Relaxed structures from a DFT study of these cases:
- Fe on Ga's site with added H near the interface of amorphous SiO2 on amorphous InGaZnO4 (model 2)
- Fe on Ga's site near the interface of amorphous SiO2 on amorphous InGaZnO4 (model 2)

They can include metastable forms and reference structures, such as a clean host or a free molecule. Learned potentials proposed many of the starting structures, and made any amorphous part.

A periodic cell (FeGa19In20O150Si35Zn20, charge +3), relaxed in r2SCAN:
245
Lattice="11 0 0 0 11 0 0 0 26.7144" pbc="T T T"
In 8.297 5.652 0.023
O 1.299 6.973 0.073
In 10.99 9.086 0.087
Zn 8.948 1.119 0.225
O 6.945 1.362 0.19
O 3.56 9.103 0.173
Zn 10.657 3.416 0.571
O 7.207 3.87 0.568
O 6.716 6.853 0.734
O 6.818 9.418 0.938
Zn 5.847 0.054 0.974
O 9.714 10.552 1.037
Ga 2.542 10.544 1.111
Zn 2.751 7.642 1.274
O 9.867 7.837 1.367
Zn 2.308 2.622 1.652
Zn 0.005 6.286 1.683
O 3.978 6.276 1.738
O 9.495 2.379 1.799
O 1.478 9.171 1.829
O 4.202 0.07 1.854
O 0.931 4.161 1.932
O 1.574 0.896 2.115
O 9.113 5.354 2.056
In 8.542 9.189 2.285
Zn 10.525 0.762 2.45
In 7.919 3.483 2.633
In 5.776 6.675 2.595
O 1.376 6.769 3.024
O 3.359 3.325 3.062
In 2.863 5.317 3.245
O 6.597 2.075 3.447
O 7.491 7.685 3.457
Ga 4.526 10.258 3.518
Ga 1.532 8.53 3.646
O 8.947 10.834 3.567
O 6.83 5.124 3.663
O 3.472 8.758 3.739
In 0.15 3.636 3.789
Ga 8.645 6.089 3.776
O 6.334 10.209 3.791
Zn 4.767 2.41 3.962
Zn 1.901 0.762 4.119
O 0.214 1.669 4.306
Ga 7.347 0.675 4.414
O 9.251 4.116 4.413
O 4.466 6.285 4.438
O 3.795 0.647 4.521
O 0.877 10.003 4.623
O 9.886 6.925 4.79
Zn 6.879 8.688 5.132
Zn 10.104 0.109 5.152
O 1.569 4.645 5.154
Ga 5.785 5.197 5.311
Ga 3.707 7.75 5.456
O 4.625 3.656 5.612
O 1.784 7.807 5.6
O 8.628 1.338 5.659
O 4.99 9.063 5.994
Ga 2.824 3.65 6.164
In 0.246 6.343 6.185
O 6.625 6.774 6.187
O 8.263 9.588 6.165
O 6.146 0.936 6.261
In 9.078 3.273 6.39
O 7.086 4.269 6.399
Ga 1.106 9.475 6.483
In 4.238 0.128 6.552
O 2.52 1.838 6.558
O -0.001 10.98 6.922
O 3.951 6.704 7.034
Zn 6.137 2.697 7.062
Zn 7.852 0.355 7.292
O 9.515 5.272 7.305
Ga 7.699 5.811 7.366
O 2.664 9.954 7.378
Ga 0.903 1.466 7.456
O 10.879 2.984 7.483
Zn 5.518 7.779 7.514
O 10.889 8.332 7.513
Ga 9.072 8.804 7.577
O 2.838 4.147 7.951
O 7.949 2.288 8.058
O 1.093 6.102 8.232
Ga 3.013 5.983 8.394
O 8.173 7.394 8.428
O 5.282 3.506 8.636
O 4.413 0.759 8.722
Zn 10.985 4.522 8.684
Zn 3.252 2.421 8.783
O 8.443 10.103 8.803
O 5.407 8.77 9.093
O 1.575 1.424 9.205
O 7.015 5.276 9.178
Ga 0.671 7.815 9.266
In 3.568 9.754 9.253
O 2.628 7.725 9.596
Ga 8.442 2.788 9.738
O 4.33 5.776 9.794
Ga 8.705 6.158 9.844
Fe 5.596 4.416 9.977
O 0.514 9.589 10.068
Zn 9.809 10.59 10.112
O 9.434 4.394 10.16
In 7.125 8.956 10.199
O 9.72 1.56 10.312
O 10.335 7.05 10.27
Ga 0.488 2.016 10.541
O 4.02 3.082 10.642
In 5.109 1.25 10.7
O 6.807 2.8 10.654
O 1.005 3.809 10.796
Ga 3.747 7.087 11.14
O 6.391 10.745 11.125
O 7.856 7.113 11.187
O 3.613 10.623 11.219
Ga 2.704 3.963 11.568
O 8.776 9.647 11.586
O 5.799 4.832 11.671
In 1.573 10.148 11.755
Zn 10.537 4.676 11.892
O 5.271 7.899 11.99
O 0.893 1.118 12.087
O 2.986 5.694 12.207
In 9.699 7.892 12.267
O 2.651 8.258 12.265
Zn 6.909 3.407 12.588
In 6.701 6.469 12.797
In 7.531 10.933 12.766
O 10.788 6.255 12.886
In 4.229 9.47 13.065
Zn 1.472 6.998 13.177
O 6.096 1.858 13.311
O 2.638 3.346 13.293
O 0.286 9.081 13.286
O 8.05 4.744 13.412
O 10.315 3.496 13.579
O 8.975 0.769 13.832
O 8.192 7.588 13.849
O 2.425 10.468 13.848
In 0.919 2.14 13.865
O 5.712 10.531 14.084
In 3.45 4.995 14.247
O 5.286 6.137 14.376
Si 9.143 4.157 14.526
Si 1.089 9.831 14.502
Si 5.602 1.082 14.675
O 0.153 0.068 15.012
O 2.176 6.443 15.058
Si 9.513 0.038 15.155
O 4.125 1.515 15.159
O 8.851 9.58 15.294
O 8.258 3.094 15.363
Si 8.148 8.137 15.376
O 4.003 8.215 15.426
Si 5.275 7.194 15.648
O 1.649 2.546 15.667
O 9.772 5.119 15.68
O 6.557 8.135 15.731
O 1.397 8.848 15.731
O 6.599 1.238 15.937
Si 2.517 7.728 16.015
Si 3.156 2.397 16.12
O 3.893 3.952 16.13
O 9.182 0.873 16.475
Si 7.975 1.941 16.456
O 8.86 7.325 16.545
O 5.019 6.231 16.908
Si 9.371 5.885 17.07
Si 4.621 4.747 17.422
O 3.142 1.893 17.628
O 2.648 7.538 17.585
O 5.905 3.925 17.844
O 8.198 5.117 17.87
O 7.956 2.479 17.962
O 10.558 6.156 18.123
O 0.744 0.756 18.399
Si 7.385 3.878 18.512
O 3.599 4.825 18.633
Si 2.015 1.738 18.785
Si 2.612 7.909 19.175
O 1.409 3.159 19.251
O 9.87 9.757 19.257
O 3.016 9.444 19.441
Si 10.86 0.029 19.571
Si 10.869 6.531 19.686
O 1.152 7.505 19.698
O 2.909 1.062 19.952
O 3.669 7.023 19.994
O 7.372 3.869 20.114
Si 3.786 5.429 20.146
O 9.933 1.117 20.358
O 9.717 7.408 20.427
O 0.126 5.128 20.471
Si 2.578 10.586 20.519
Si 1.254 3.971 20.648
Si 9.305 8.967 20.609
O 0.98 10.485 20.622
O 5.244 5.184 20.713
O 2.643 4.725 21.028
O 7.716 9.007 20.984
Si 6.499 4.433 21.366
Si 9.393 0.57 21.797
O 0.975 2.863 21.793
O 9.837 9.961 21.84
O 7.771 0.503 21.904
O 3.216 10.466 21.968
O 7.364 5.485 22.202
Si 7.254 9.973 22.235
O 5.914 3.237 22.28
O 5.666 9.816 22.34
O 10.024 1.508 22.95
Si 4.418 10.571 23.015
Si 0.447 2.251 23.181
O 4.908 1.061 23.389
O 9.618 4.959 23.417
O 8.851 7.376 23.384
Si 8.26 5.862 23.486
Si 5.332 2.59 23.62
O 7.859 9.701 23.732
O 1.364 1.188 24.026
O 3.963 3.308 24.193
O 0.469 3.454 24.259
O 0.928 5.992 24.385
Si 8.889 8.638 24.396
O 3.878 9.874 24.366
Si 10.767 4.868 24.518
O 6.458 2.77 24.791
O 7.497 5.598 24.861
O 10.324 9.157 24.868
O 3.167 7.336 24.95
Si 4.006 8.656 25.397
Si 2.055 6.297 25.502
O 5.585 8.301 25.478
Si 1.169 1.223 25.641
Si 3.462 3.449 25.714
O 8.188 8.132 25.81
O 2.777 4.887 25.962
O 10.199 4.882 26.076
O 10.737 1.761 26.191
O 2.342 2.317 26.261
O 1.504 10.77 26.275
Si 6.336 2.819 26.405
Si 6.76 8.211 26.55
O 4.728 3.079 26.706

A periodic cell (FeGa19In20O150Si35Zn20, charge +4, net moment 1 μB), relaxed in r2SCAN:
245
Lattice="11 0 0 0 11 0 0 0 26.7144" pbc="T T T"
In 10.998 9.029 0.114
O 6.984 1.513 0.174
In 8.501 5.893 0.241
O 3.496 9.015 0.158
Zn 9.017 1.178 0.26
O 7.285 4.027 0.539
Zn 10.736 3.507 0.622
Zn 5.871 0.153 0.832
O 6.7 6.895 0.769
O 6.851 9.492 0.759
Ga 2.558 10.489 1.103
O 9.691 10.541 1.092
Zn 2.642 7.523 1.231
O 9.651 7.77 1.268
Zn 2.373 2.546 1.681
O 3.935 6.207 1.704
O 4.263 0.014 1.763
O 9.562 2.402 1.841
O 1.415 9.174 1.835
O 1.037 4.065 2.007
O 1.653 0.834 2.173
O 9.126 5.315 2.194
In 8.396 9.21 2.295
Zn 10.68 6.619 2.442
Zn 10.617 0.733 2.46
In 7.906 3.438 2.599
In 5.704 6.606 2.606
O 3.464 3.28 3.037
O 1.477 6.844 2.974
In 2.807 5.223 3.19
O 6.636 2.016 3.429
Ga 4.614 10.246 3.431
O 7.454 7.618 3.479
O 9.029 10.815 3.583
O 6.761 5.054 3.673
Ga 1.635 8.597 3.654
O 3.538 8.769 3.721
O 6.439 10.16 3.706
In 0.056 3.589 3.764
Ga 8.49 5.951 3.921
Zn 4.832 2.407 3.998
Zn 1.981 0.839 4.232
O 0.215 1.626 4.29
O 9.167 4.025 4.445
O 4.445 6.245 4.428
O 3.911 0.605 4.477
Ga 7.35 0.657 4.466
O 10.043 6.77 4.48
O 0.9 10.011 4.654
O 1.522 4.636 5.09
Zn 6.893 8.637 5.143
Zn 10.155 0.065 5.171
Ga 5.738 5.146 5.365
Ga 3.733 7.709 5.443
O 4.579 3.641 5.616
O 1.802 7.788 5.588
O 8.694 1.248 5.69
O 5.04 9.011 5.971
Ga 2.77 3.629 6.107
O 8.315 9.5 6.149
O 6.233 0.894 6.197
In 0.225 6.32 6.16
O 6.669 6.714 6.197
O 2.46 1.789 6.33
In 9.103 3.226 6.448
O 7.105 4.21 6.368
In 4.32 0.071 6.5
Ga 1.116 9.435 6.497
O 0.008 10.947 6.937
O 3.998 6.657 7.022
Zn 6.186 2.653 7.113
O 9.566 5.261 7.113
Zn 7.873 0.308 7.34
O 2.694 9.961 7.307
Ga 0.971 1.42 7.417
Ga 7.753 5.721 7.369
O 10.911 2.915 7.487
Zn 5.568 7.742 7.509
O 10.877 8.315 7.513
Ga 9.04 8.746 7.628
O 2.599 4.128 7.899
O 7.985 2.235 8.11
O 1.091 6.159 8.233
Ga 2.991 5.99 8.357
O 5.206 3.491 8.514
O 8.277 7.268 8.458
O 4.52 0.725 8.61
Zn 0.55 4.318 8.624
Zn 3.41 2.497 8.737
O 8.356 10.037 8.823
O 1.751 1.425 9.112
O 7.098 5.156 9.149
O 5.424 8.762 9.056
In 3.568 9.752 9.188
Ga 0.694 7.816 9.281
O 2.615 7.806 9.562
Ga 8.532 2.664 9.807
O 4.105 5.712 9.84
Fe 5.563 4.459 9.908
Ga 8.704 6.054 9.922
O 0.47 9.558 10.092
Zn 9.79 10.556 10.059
O 9.918 1.49 10.154
O 9.367 4.312 10.296
O 10.384 7.021 10.375
In 7.012 8.895 10.355
Ga 0.653 1.96 10.466
In 5.146 1.19 10.609
O 4.103 3.031 10.673
O 1.095 3.8 10.681
O 7.2 2.103 11.019
Ga 3.737 7.095 11.13
O 3.522 10.699 11.076
O 7.918 7.114 11.224
O 6.074 10.519 11.413
Ga 2.788 3.997 11.548
O 5.961 4.789 11.641
O 8.7 9.765 11.567
In 1.587 10.137 11.748
Zn 10.526 4.5 11.878
O 5.337 7.847 11.878
O 0.923 1.123 12.057
O 2.965 5.731 12.244
O 2.76 8.33 12.242
In 9.623 8.036 12.311
In 7.566 0.377 12.525
O 10.899 6.303 12.514
Zn 6.907 3.379 12.612
In 6.712 6.399 12.811
In 4.413 9.611 12.84
Zn 1.543 7.105 13.176
O 2.635 3.369 13.266
O 0.342 8.969 13.321
O 6.093 1.87 13.439
O 8.084 4.697 13.455
O 10.393 3.539 13.609
O 9.01 0.825 13.807
O 2.414 10.502 13.78
In 0.979 2.098 13.858
O 8.273 7.465 13.871
O 5.641 10.519 14.206
In 3.411 5.012 14.276
O 5.256 6.151 14.375
Si 1.129 9.849 14.499
Si 9.172 4.13 14.564
Si 5.579 1.044 14.767
O 0.146 0.072 14.949
O 2.13 6.513 15.04
Si 9.499 0.031 15.105
O 4.104 1.532 15.226
O 8.899 9.545 15.181
O 8.347 3.049 15.422
Si 8.18 8.12 15.361
O 4.017 8.202 15.526
O 1.643 2.6 15.662
O 9.793 5.15 15.676
Si 5.287 7.194 15.663
O 6.591 8.111 15.691
O 1.446 8.929 15.769
O 6.581 1.251 16.026
Si 2.523 7.765 16.053
Si 3.139 2.428 16.152
O 3.882 3.982 16.151
O 9.155 0.783 16.475
Si 7.99 1.899 16.499
O 8.891 7.357 16.569
O 5.083 6.22 16.931
Si 9.374 5.9 17.075
Si 4.641 4.751 17.44
O 2.59 7.542 17.629
O 3.092 1.94 17.663
O 8.185 5.116 17.837
O 5.9 3.893 17.88
O 7.998 2.471 17.999
O 10.542 6.145 18.159
O 0.702 0.776 18.427
Si 7.398 3.875 18.506
O 3.595 4.843 18.635
Si 1.967 1.768 18.81
Si 2.567 7.932 19.215
O 1.347 3.184 19.276
O 9.839 9.769 19.287
O 2.981 9.46 19.52
Si 10.826 0.045 19.596
Si 10.837 6.546 19.715
O 1.103 7.54 19.745
O 2.86 1.092 19.979
O 3.62 7.035 20.028
O 7.396 3.921 20.118
Si 3.756 5.443 20.146
O 9.892 1.119 20.397
O 9.658 7.41 20.443
O 0.1 5.158 20.532
Si 9.259 8.974 20.619
Si 2.534 10.625 20.569
Si 1.224 3.99 20.674
O 5.225 5.209 20.703
O 0.935 10.514 20.667
O 2.629 4.722 21.037
O 7.663 9.032 20.979
Si 6.471 4.448 21.336
Si 9.373 0.564 21.835
O 0.948 2.881 21.824
O 9.784 9.942 21.883
O 7.751 0.523 21.956
O 3.153 10.582 22.04
O 7.295 5.52 22.227
Si 7.184 10.004 22.214
O 5.905 3.255 22.261
O 5.593 9.9 22.301
O 10.028 1.477 22.995
Si 4.387 10.658 23.051
Si 0.441 2.245 23.204
O 8.94 7.412 23.313
O 9.527 4.899 23.448
Si 8.306 5.937 23.373
O 4.937 1.121 23.482
Si 5.335 2.669 23.634
O 7.731 9.648 23.725
O 1.385 1.218 24.06
O 3.967 3.392 24.196
O 0.421 3.451 24.284
O 0.833 6.008 24.309
Si 8.838 8.665 24.351
O 3.898 9.945 24.416
Si 10.719 4.856 24.531
O 6.488 2.968 24.773
O 3.11 7.379 24.78
O 7.545 5.834 24.882
O 10.173 9.263 24.96
Si 1.984 6.38 25.388
O 5.508 8.221 25.443
Si 3.942 8.65 25.359
Si 1.211 1.261 25.677
Si 3.461 3.552 25.718
O 8.086 7.942 25.68
O 2.704 4.972 25.905
O 10.146 4.892 26.074
O 10.795 1.81 26.262
O 2.397 2.361 26.275
O 1.512 10.793 26.294
Si 6.378 2.987 26.396
Si 6.683 8.191 26.505
O 1.246 7.148 26.616
O 4.765 3.243 26.692

A periodic cell (FeGa19In20O150Si35Zn20, charge +4, net moment 1 μB), relaxed in r2SCAN:
245
Lattice="11 0 0 0 11 0 0 0 26.7144" pbc="T T T"
In 0 9.024 0.115
O 6.983 1.512 0.169
In 8.497 5.892 0.243
O 3.491 9.013 0.159
Zn 9.018 1.176 0.254
O 7.282 4.026 0.537
Zn 10.734 3.502 0.616
Zn 5.87 0.158 0.836
O 6.697 6.896 0.775
O 6.847 9.492 0.759
Ga 2.555 10.488 1.107
O 9.694 10.539 1.087
Zn 2.64 7.521 1.234
O 9.648 7.766 1.27
Zn 2.365 2.536 1.683
O 3.931 6.2 1.704
O 4.261 0.009 1.764
O 9.559 2.398 1.837
O 1.414 9.169 1.837
O 1.034 4.06 2
O 1.647 0.827 2.182
O 9.124 5.311 2.195
In 8.386 9.197 2.295
Zn 10.675 6.616 2.446
Zn 10.601 0.714 2.472
In 7.898 3.429 2.592
In 5.697 6.597 2.612
O 3.456 3.269 3.039
O 1.471 6.841 2.974
In 2.799 5.215 3.183
O 6.633 1.996 3.411
Ga 4.612 10.23 3.428
O 7.449 7.601 3.487
O 9.033 10.788 3.569
O 6.756 5.038 3.672
Ga 1.639 8.595 3.657
O 3.543 8.747 3.717
O 6.437 10.141 3.705
In 0.046 3.581 3.752
Ga 8.485 5.941 3.921
Zn 4.829 2.383 3.984
Zn 1.969 0.843 4.266
O 0.181 1.611 4.263
O 9.16 4.021 4.443
O 4.438 6.222 4.436
O 3.913 0.587 4.475
Ga 7.344 0.642 4.457
O 10.037 6.75 4.498
O 0.908 10.006 4.658
O 1.517 4.628 5.068
Zn 10.142 0.038 5.182
Zn 6.889 8.617 5.155
Ga 5.737 5.124 5.365
Ga 3.728 7.686 5.451
O 4.592 3.606 5.607
O 1.801 7.781 5.585
O 8.676 1.229 5.676
O 5.041 8.984 5.971
Ga 2.767 3.603 6.077
O 8.328 9.486 6.135
O 6.223 0.878 6.194
In 0.252 6.309 6.152
O 6.655 6.688 6.216
O 2.396 1.77 6.26
In 9.079 3.189 6.421
O 7.109 4.195 6.375
In 4.325 0.042 6.495
Ga 1.116 9.44 6.501
O 0.008 10.949 6.946
O 3.965 6.649 7.041
Zn 6.162 2.638 7.111
O 9.582 5.236 7.167
Zn 7.862 0.297 7.331
O 2.701 9.947 7.302
Ga 0.951 1.447 7.421
Ga 7.744 5.699 7.388
O 10.871 2.92 7.487
Zn 5.537 7.715 7.526
O 10.886 8.306 7.513
Ga 9.049 8.743 7.622
O 2.633 4.084 7.846
O 7.968 2.219 8.105
Ga 2.962 5.885 8.339
O 1.071 6.121 8.253
O 8.273 7.267 8.444
O 5.224 3.495 8.533
O 4.507 0.742 8.6
Zn 0.079 4.457 8.647
Zn 3.393 2.513 8.744
O 8.362 10.035 8.814
O 5.425 8.786 9.043
O 1.749 1.417 9.104
O 7.116 5.147 9.179
In 3.558 9.758 9.191
Ga 0.706 7.817 9.281
O 2.607 7.824 9.578
Ga 8.533 2.665 9.785
O 4.087 5.704 9.835
Fe 5.553 4.464 9.926
Ga 8.693 6.092 9.923
Zn 9.797 10.572 10.044
O 0.465 9.563 10.091
O 9.925 1.508 10.152
O 9.472 4.339 10.163
In 7.005 8.921 10.349
O 10.379 7.035 10.371
Ga 0.666 1.983 10.458
In 5.139 1.204 10.597
O 4.101 3.039 10.679
O 1.099 3.798 10.741
O 7.213 2.147 11.019
Ga 3.715 7.106 11.116
O 3.523 10.71 11.076
O 7.912 7.138 11.227
O 6.082 10.549 11.403
Ga 2.789 4.006 11.565
O 8.7 9.787 11.557
O 5.939 4.809 11.66
In 1.583 10.148 11.745
Zn 10.564 4.516 11.871
O 5.325 7.864 11.859
O 0.921 1.129 12.05
O 2.958 5.747 12.249
In 9.616 8.062 12.316
O 2.754 8.343 12.251
In 7.578 0.409 12.508
O 10.884 6.325 12.514
Zn 6.889 3.401 12.628
In 6.698 6.426 12.81
In 4.406 9.625 12.837
Zn 1.535 7.119 13.18
O 2.664 3.378 13.286
O 0.336 8.982 13.326
O 6.091 1.876 13.433
O 8.093 4.721 13.43
O 10.394 3.555 13.599
O 9.015 0.843 13.799
In 0.989 2.112 13.846
O 2.41 10.518 13.779
O 8.257 7.495 13.871
O 5.631 10.526 14.205
In 3.417 5.037 14.28
O 5.259 6.176 14.383
Si 9.17 4.149 14.549
Si 1.127 9.865 14.501
Si 5.575 1.051 14.763
O 0.145 0.086 14.949
O 2.127 6.531 15.043
Si 9.499 0.052 15.101
O 4.104 1.545 15.227
O 8.889 9.571 15.184
O 8.329 3.072 15.398
Si 8.175 8.143 15.365
O 4.015 8.22 15.537
O 1.633 2.598 15.661
O 9.786 5.163 15.669
Si 5.285 7.213 15.676
O 6.59 8.127 15.714
O 1.444 8.947 15.771
O 6.582 1.261 16.017
Si 3.131 2.438 16.149
Si 2.519 7.782 16.057
O 3.87 3.995 16.154
O 9.16 0.817 16.465
Si 7.986 1.923 16.485
O 8.904 7.377 16.561
O 5.072 6.232 16.937
Si 9.369 5.915 17.068
Si 4.628 4.762 17.442
O 2.583 7.552 17.632
O 3.087 1.951 17.661
O 8.167 5.143 17.825
O 5.889 3.904 17.879
O 7.998 2.499 17.983
O 10.534 6.146 18.159
O 0.698 0.781 18.43
Si 7.39 3.897 18.497
O 3.586 4.851 18.64
Si 1.964 1.774 18.809
Si 2.559 7.939 19.218
O 1.342 3.189 19.277
O 9.839 9.773 19.289
O 2.973 9.467 19.524
Si 10.823 0.051 19.599
Si 10.83 6.549 19.714
O 1.093 7.546 19.745
O 2.858 1.099 19.977
O 3.61 7.041 20.034
O 7.391 3.938 20.109
Si 3.747 5.45 20.151
O 9.883 1.121 20.399
O 9.65 7.412 20.442
O 0.093 5.162 20.531
Si 9.256 8.978 20.619
Si 2.531 10.634 20.571
Si 1.218 3.994 20.676
O 5.217 5.217 20.709
O 0.931 10.526 20.673
O 2.622 4.726 21.041
O 7.66 9.036 20.979
Si 6.466 4.455 21.333
Si 9.368 0.565 21.838
O 0.94 2.883 21.823
O 9.779 9.944 21.885
O 7.746 0.524 21.962
O 3.152 10.59 22.041
O 7.29 5.524 22.227
Si 7.18 10.004 22.216
O 5.904 3.257 22.256
O 5.59 9.899 22.302
O 10.024 1.478 22.997
Si 4.386 10.66 23.052
Si 0.438 2.246 23.204
O 8.939 7.41 23.318
O 9.522 4.896 23.448
Si 8.303 5.936 23.375
O 4.939 1.123 23.482
Si 5.334 2.671 23.631
O 7.728 9.644 23.727
O 1.384 1.218 24.058
O 3.965 3.392 24.193
O 0.42 3.452 24.284
O 0.828 6.008 24.309
Si 8.834 8.663 24.355
O 3.899 9.947 24.419
Si 10.715 4.856 24.529
O 6.488 2.971 24.769
O 3.103 7.381 24.779
O 7.54 5.832 24.882
O 10.169 9.262 24.965
Si 1.981 6.379 25.387
O 5.503 8.215 25.446
Si 3.938 8.65 25.36
Si 1.211 1.26 25.675
Si 3.458 3.551 25.716
O 8.082 7.942 25.684
O 2.703 4.971 25.902
O 10.141 4.891 26.073
O 10.794 1.809 26.257
O 2.396 2.36 26.273
O 1.512 10.793 26.295
Si 6.377 2.986 26.392
Si 6.678 8.19 26.508
O 1.243 7.144 26.618
O 4.764 3.24 26.689

A periodic cell (FeGa19In20O150Si35Zn20, charge +1, net moment 4 μB), relaxed in r2SCAN:
245
Lattice="11 0 0 0 11 0 0 0 26.7144" pbc="T T T"
In 8.395 5.773 0.089
In 10.983 9.03 0.071
Zn 9.024 1.155 0.234
O 6.986 1.444 0.164
O 3.522 9.053 0.155
O 7.251 3.94 0.543
Zn 10.729 3.511 0.601
O 6.71 6.897 0.751
Zn 5.88 0.153 0.947
O 6.787 9.469 0.917
O 9.731 10.543 1.008
Ga 2.542 10.515 1.099
Zn 2.658 7.564 1.238
O 9.728 7.812 1.313
Zn 2.356 2.553 1.689
O 3.947 6.242 1.698
O 4.226 0.051 1.794
O 9.557 2.409 1.813
O 1.441 9.176 1.823
O 1.026 4.083 1.997
O 9.075 5.326 2.108
O 1.616 0.852 2.15
In 8.477 9.223 2.278
Zn 10.563 0.715 2.445
Zn 10.7 6.556 2.361
In 7.892 3.432 2.586
In 5.715 6.654 2.591
O 3.502 3.311 2.976
O 1.472 6.835 2.972
In 2.823 5.239 3.18
O 6.613 1.998 3.391
O 7.452 7.632 3.48
Ga 4.561 10.258 3.458
O 6.743 5.062 3.647
Ga 1.624 8.594 3.643
O 8.949 10.798 3.569
O 3.527 8.755 3.723
In 0.048 3.598 3.753
Ga 8.482 5.976 3.845
O 6.359 10.172 3.768
Zn 4.814 2.391 3.987
Zn 1.925 0.814 4.21
O 0.187 1.644 4.283
Ga 7.372 0.641 4.423
O 9.152 4.053 4.41
O 4.423 6.253 4.427
O 3.85 0.626 4.483
O 10.045 6.737 4.454
O 0.921 10.016 4.634
O 1.521 4.629 5.073
Zn 6.847 8.662 5.129
Zn 10.116 0.118 5.162
Ga 5.725 5.145 5.33
Ga 3.708 7.705 5.462
O 4.566 3.639 5.585
O 1.783 7.792 5.583
O 8.619 1.307 5.677
O 4.998 9.01 5.996
Ga 2.76 3.621 6.11
In 0.235 6.333 6.123
O 6.159 0.909 6.232
O 6.615 6.701 6.185
O 8.248 9.524 6.156
O 2.436 1.79 6.364
In 9.055 3.215 6.405
O 7.082 4.21 6.361
In 4.268 0.09 6.511
Ga 1.081 9.475 6.48
O 10.997 10.972 6.957
Zn 6.164 2.652 7.117
O 3.953 6.673 7.054
O 9.542 5.274 7.167
Zn 7.843 0.331 7.299
O 2.67 9.944 7.313
Ga 0.929 1.464 7.444
Ga 7.696 5.719 7.364
O 10.86 2.954 7.474
Zn 5.538 7.748 7.52
O 10.837 8.316 7.458
Ga 9.005 8.759 7.603
O 2.645 4.113 7.878
O 7.972 2.253 8.127
O 1.052 6.134 8.206
Ga 2.948 5.92 8.357
O 8.147 7.312 8.403
O 5.216 3.488 8.548
O 4.464 0.727 8.648
Zn 0.016 4.505 8.623
Zn 3.373 2.511 8.754
O 8.365 10.066 8.813
O 1.709 1.459 9.14
O 5.406 8.776 9.074
O 7.12 5.135 9.171
Ga 0.657 7.823 9.235
In 3.528 9.732 9.193
O 2.584 7.78 9.576
Ga 8.552 2.702 9.789
O 4.094 5.699 9.847
Fe 5.559 4.465 9.928
Ga 8.707 6.138 9.861
O 0.538 9.601 10.024
Zn 9.842 10.556 10.002
O 9.906 1.508 10.21
O 9.498 4.369 10.153
O 10.308 7.097 10.242
In 7.041 8.926 10.32
Ga 0.641 2.014 10.505
In 5.136 1.171 10.616
O 4.105 3.008 10.702
O 1.102 3.811 10.817
O 7.239 2.155 11.031
Ga 3.692 7.094 11.13
O 3.535 10.663 11.102
O 7.882 7.123 11.198
O 6.126 10.541 11.418
O 8.765 9.746 11.529
Ga 2.805 3.974 11.591
O 5.937 4.792 11.678
In 1.572 10.133 11.752
Zn 10.619 4.691 11.893
O 5.291 7.849 11.887
O 0.95 1.129 12.074
O 2.979 5.716 12.261
In 9.676 7.955 12.257
O 2.713 8.306 12.277
In 7.695 0.421 12.412
Zn 6.896 3.39 12.644
O 10.807 6.311 12.836
In 6.701 6.432 12.793
In 4.395 9.596 12.852
Zn 1.482 7.065 13.191
O 2.702 3.358 13.324
O 0.313 9.082 13.301
O 6.151 1.82 13.431
O 8.076 4.728 13.466
O 10.369 3.508 13.586
O 9.039 0.798 13.818
O 8.198 7.57 13.838
O 2.446 10.512 13.802
In 0.98 2.135 13.857
In 3.454 5.044 14.271
O 5.586 10.479 14.251
O 5.291 6.181 14.409
Si 9.181 4.134 14.541
Si 1.143 9.871 14.493
Si 5.606 1.01 14.754
O 0.183 0.091 15.004
Si 9.536 0.032 15.125
O 2.171 6.49 15.078
O 4.152 1.566 15.22
O 8.932 9.556 15.276
O 8.311 3.063 15.392
Si 8.179 8.141 15.353
O 4.033 8.221 15.556
O 1.659 2.581 15.68
O 9.819 5.086 15.707
Si 5.308 7.221 15.693
O 1.448 8.912 15.746
O 6.606 8.14 15.771
O 6.605 1.216 16.024
Si 2.534 7.761 16.045
Si 3.167 2.439 16.137
O 3.893 4.001 16.162
O 9.192 0.83 16.474
Si 7.997 1.912 16.477
O 8.904 7.316 16.519
O 5.096 6.239 16.959
Si 9.391 5.882 17.064
Si 4.653 4.764 17.443
O 2.589 7.528 17.623
O 3.137 1.943 17.653
O 5.915 3.904 17.875
O 8.205 5.126 17.867
O 8.002 2.482 17.983
O 10.556 6.16 18.149
O 0.736 0.785 18.408
Si 7.407 3.88 18.514
O 3.623 4.846 18.653
Si 2.006 1.771 18.791
Si 2.584 7.924 19.198
O 1.395 3.19 19.26
O 9.861 9.777 19.26
O 2.997 9.46 19.46
Si 10.849 0.052 19.57
Si 10.854 6.549 19.706
O 1.126 7.536 19.749
O 2.891 1.084 19.963
O 3.643 7.045 20.025
O 7.39 3.91 20.122
Si 3.79 5.453 20.16
O 9.922 1.137 20.36
O 9.687 7.425 20.43
O 0.126 5.153 20.502
Si 2.56 10.609 20.53
Si 9.287 8.988 20.608
O 0.962 10.509 20.628
Si 1.254 3.992 20.662
O 5.255 5.231 20.723
O 2.651 4.734 21.039
O 7.696 9.045 20.973
Si 6.5 4.457 21.37
Si 9.39 0.589 21.802
O 0.977 2.867 21.789
O 9.822 9.977 21.84
O 7.768 0.537 21.901
O 3.193 10.495 21.983
O 5.89 3.244 22.245
Si 7.238 10.011 22.228
O 7.335 5.488 22.258
O 5.646 9.874 22.322
O 10.034 1.515 22.954
Si 4.402 10.615 23.024
Si 0.456 2.266 23.187
O 4.883 1.109 23.392
O 9.61 4.981 23.408
O 8.82 7.403 23.38
Si 8.254 5.882 23.525
Si 5.321 2.637 23.611
O 7.837 9.73 23.72
O 1.383 1.218 24.031
O 3.967 3.376 24.181
O 0.471 3.481 24.239
O 0.93 6.012 24.291
Si 8.868 8.668 24.391
O 3.89 9.922 24.383
Si 10.771 4.896 24.502
O 6.47 2.822 24.756
O 3.204 7.357 24.815
O 7.545 5.635 24.928
O 10.303 9.181 24.851
Si 2.047 6.378 25.402
Si 3.996 8.663 25.377
O 5.577 8.318 25.462
Si 1.207 1.266 25.655
Si 3.47 3.531 25.71
O 8.161 8.18 25.803
O 2.752 4.963 25.918
O 10.226 4.911 26.055
O 10.789 1.829 26.206
O 2.386 2.364 26.251
O 1.531 10.807 26.267
Si 6.373 2.906 26.374
O 1.294 7.147 26.612
Si 6.735 8.242 26.553
O 4.765 3.182 26.671
